Relaxed structures: Pnma MoO3(100) on Pnma La2TiO5(100)

3 cells of MoO3(100) on 1 of La2TiO5(100), with [001] along [010]; the film is strained by +2.9% and +0.5% in the plane and −2.0% along its normal. The learned potential PET-MAD placed the film on the substrate, for up to three pairs of terminations. DFT then relaxed up to 6 Å on each side of the interface, with the rest of the substrate held and the rest of the film rigid, and the same atoms of each slab alone.

The interface (16 La, 18 Mo, 94 O and 8 Ti atoms), relaxed in r2SCAN+rVV10:
136
Lattice="3.9194 0 0 0 11.378 0 0 0 56" pbc="T T F"
O 1.032 2.656 7.367
O 2.152 6.862 7.369
La 1.006 8.632 8.07
La 1.021 4.947 8.22
Ti 1.013 1.663 8.784
O 1.003 11.027 8.987
O 2.96 1.522 9.369
O 2.921 8.739 9.37
O 2.931 5.195 9.614
O 0.915 7.019 9.831
O 0.998 3.172 9.931
Ti 2.892 6.992 10.205
La 2.953 10.841 10.617
La 2.953 3.267 11.221
O 2.911 7.204 11.951
O 0.986 10.202 12.081
O 2.939 1.163 12.335
O 0.98 3.755 12.651
La 0.98 8.131 13.295
La 0.98 0.696 13.736
Ti 0.98 4.234 14.37
O 0.98 6.08 14.737
O 2.939 8.293 14.651
O 2.939 4.272 14.857
O 0.98 9.961 15.127
O 2.939 0.391 15.246
O 0.98 2.604 15.332
Ti 2.939 9.923 15.613
La 2.939 6.385 16.247
La 2.939 2.442 16.688
O 2.939 9.444 17.332
O 0.98 6.853 17.648
O 2.939 4.526 17.833
O 0.98 1.934 18.149
La 0.98 8.936 18.793
La 0.98 4.993 19.234
Ti 0.98 1.455 19.868
O 2.939 8.774 20.149
O 0.98 10.988 20.235
O 2.939 1.417 20.354
O 0.98 7.106 20.625
O 2.939 5.298 20.744
O 0.98 3.085 20.83
Ti 2.939 7.144 21.111
La 2.939 10.682 21.745
La 2.939 3.247 22.186
O 2.939 7.623 22.83
O 0.978 10.189 23.096
O 2.937 1.178 23.318
O 0.996 3.892 23.801
La 0.978 8.108 24.248
La 0.974 0.638 24.735
O 2.936 8.212 25.54
Ti 1.017 4.237 25.556
O 0.972 6.1 26.041
O 0.977 9.903 25.972
O 2.916 4.254 26.107
O 2.933 0.366 26.248
O 0.958 2.506 26.348
Ti 2.947 9.811 26.564
La 2.936 6.657 27.343
La 2.903 2.167 27.671
O 2.965 9.021 28.07
O 1.055 0.278 28.869
O 1.012 3.021 29.072
O 3.058 4.929 29.051
O 1.039 7.096 29.058
Mo 0.219 4.154 30.197
Mo 0.863 11.28 30.56
O 3.034 11.073 30.682
O 3.002 7.394 30.844
Mo 0.801 7.48 30.761
O 1.104 9.26 31.009
O 3.031 3.283 31.117
O 1.086 5.484 31.206
O 1.085 1.475 31.28
O 1.127 7.351 32.837
O 1.136 11.051 32.986
O 1.155 3.527 33.14
O 3.135 5.452 33.243
O 3.146 9.19 33.238
O 3.141 1.581 33.284
Mo 1.416 1.638 33.469
Mo 1.402 5.35 33.469
Mo 1.41 9.244 33.475
O 1.231 1.62 35.132
O 1.231 5.412 35.132
O 1.231 9.205 35.132
O 3.192 3.515 35.691
O 3.192 7.308 35.691
O 3.192 11.101 35.691
Mo 3.371 3.513 37.357
Mo 3.371 7.306 37.357
Mo 3.371 11.099 37.357
O 1.18 3.454 37.566
O 1.18 7.247 37.566
O 1.18 11.04 37.566
O 3.092 1.588 37.84
O 3.092 5.38 37.84
O 3.092 9.173 37.84
O 3.059 3.489 39.651
O 3.059 7.282 39.651
O 3.059 11.075 39.651
O 1.048 1.616 39.928
O 1.048 5.408 39.928
O 1.048 9.201 39.928
Mo 2.778 1.58 40.135
Mo 2.778 5.373 40.135
Mo 2.778 9.165 40.135
O 2.958 1.58 41.801
O 2.958 5.372 41.801
O 2.958 9.165 41.801
O 0.989 3.472 42.367
O 0.989 7.265 42.367
O 0.989 11.057 42.367
Mo 0.81 3.473 44.029
Mo 0.81 7.266 44.029
Mo 0.81 11.058 44.029
O 3 3.474 44.24
O 3 7.266 44.24
O 3 11.059 44.24
O 1.079 1.577 44.511
O 1.079 5.37 44.511
O 1.079 9.162 44.511
O 1.117 3.473 46.33
O 1.117 7.266 46.33
O 1.117 11.059 46.33
O 3.125 1.577 46.625
O 3.125 5.37 46.625
O 3.125 9.163 46.625
Mo 1.389 1.581 46.824
Mo 1.389 5.374 46.824
Mo 1.389 9.167 46.824
O 1.197 1.576 48.479
O 1.197 5.369 48.479
O 1.197 9.161 48.479

The strained slab of Pnma MoO3(100) alone (18 Mo and 54 O atoms), relaxed in r2SCAN+rVV10:
72
Lattice="3.9194 0 0 0 11.378 0 0 0 33.6" pbc="T T F"
O 0.956 2.937 7.088
O 0.956 6.729 7.088
O 0.956 10.522 7.088
Mo 0.769 2.938 8.743
Mo 0.769 6.731 8.743
Mo 0.769 10.523 8.743
O 2.954 2.936 8.94
O 2.954 6.729 8.94
O 2.954 10.521 8.94
O 1.042 1.041 9.227
O 1.042 4.833 9.227
O 1.042 8.626 9.227
O 1.094 2.938 11.041
O 1.094 6.73 11.041
O 1.094 10.523 11.041
O 3.1 1.041 11.321
O 3.1 4.834 11.321
O 3.1 8.627 11.321
Mo 1.371 1.042 11.524
Mo 1.371 4.834 11.524
Mo 1.371 8.627 11.524
O 1.182 1.042 13.184
O 1.182 4.834 13.184
O 1.182 8.627 13.184
O 3.144 2.938 13.743
O 3.144 6.73 13.743
O 3.144 10.523 13.743
Mo 3.322 2.935 15.409
Mo 3.322 6.728 15.409
Mo 3.322 10.521 15.409
O 1.132 2.877 15.618
O 1.132 6.669 15.618
O 1.132 10.462 15.618
O 3.043 1.01 15.893
O 3.043 4.802 15.893
O 3.043 8.595 15.893
O 3.01 2.911 17.703
O 3.01 6.704 17.703
O 3.01 10.497 17.703
O 1 1.038 17.981
O 1 4.83 17.981
O 1 8.623 17.981
Mo 2.73 1.002 18.188
Mo 2.73 4.795 18.188
Mo 2.73 8.588 18.188
O 2.91 1.002 19.853
O 2.91 4.795 19.853
O 2.91 8.587 19.853
O 0.941 2.894 20.419
O 0.941 6.687 20.419
O 0.941 10.479 20.419
Mo 0.761 2.895 22.082
Mo 0.761 6.688 22.082
Mo 0.761 10.48 22.082
O 2.951 2.896 22.293
O 2.951 6.688 22.293
O 2.951 10.481 22.293
O 1.03 0.999 22.563
O 1.03 4.792 22.563
O 1.03 8.584 22.563
O 1.068 2.895 24.382
O 1.068 6.688 24.382
O 1.068 10.481 24.382
O 3.077 1 24.677
O 3.077 4.792 24.677
O 3.077 8.585 24.677
Mo 1.341 1.003 24.876
Mo 1.341 4.796 24.876
Mo 1.341 8.589 24.876
O 1.149 0.998 26.531
O 1.149 4.791 26.531
O 1.149 8.583 26.531
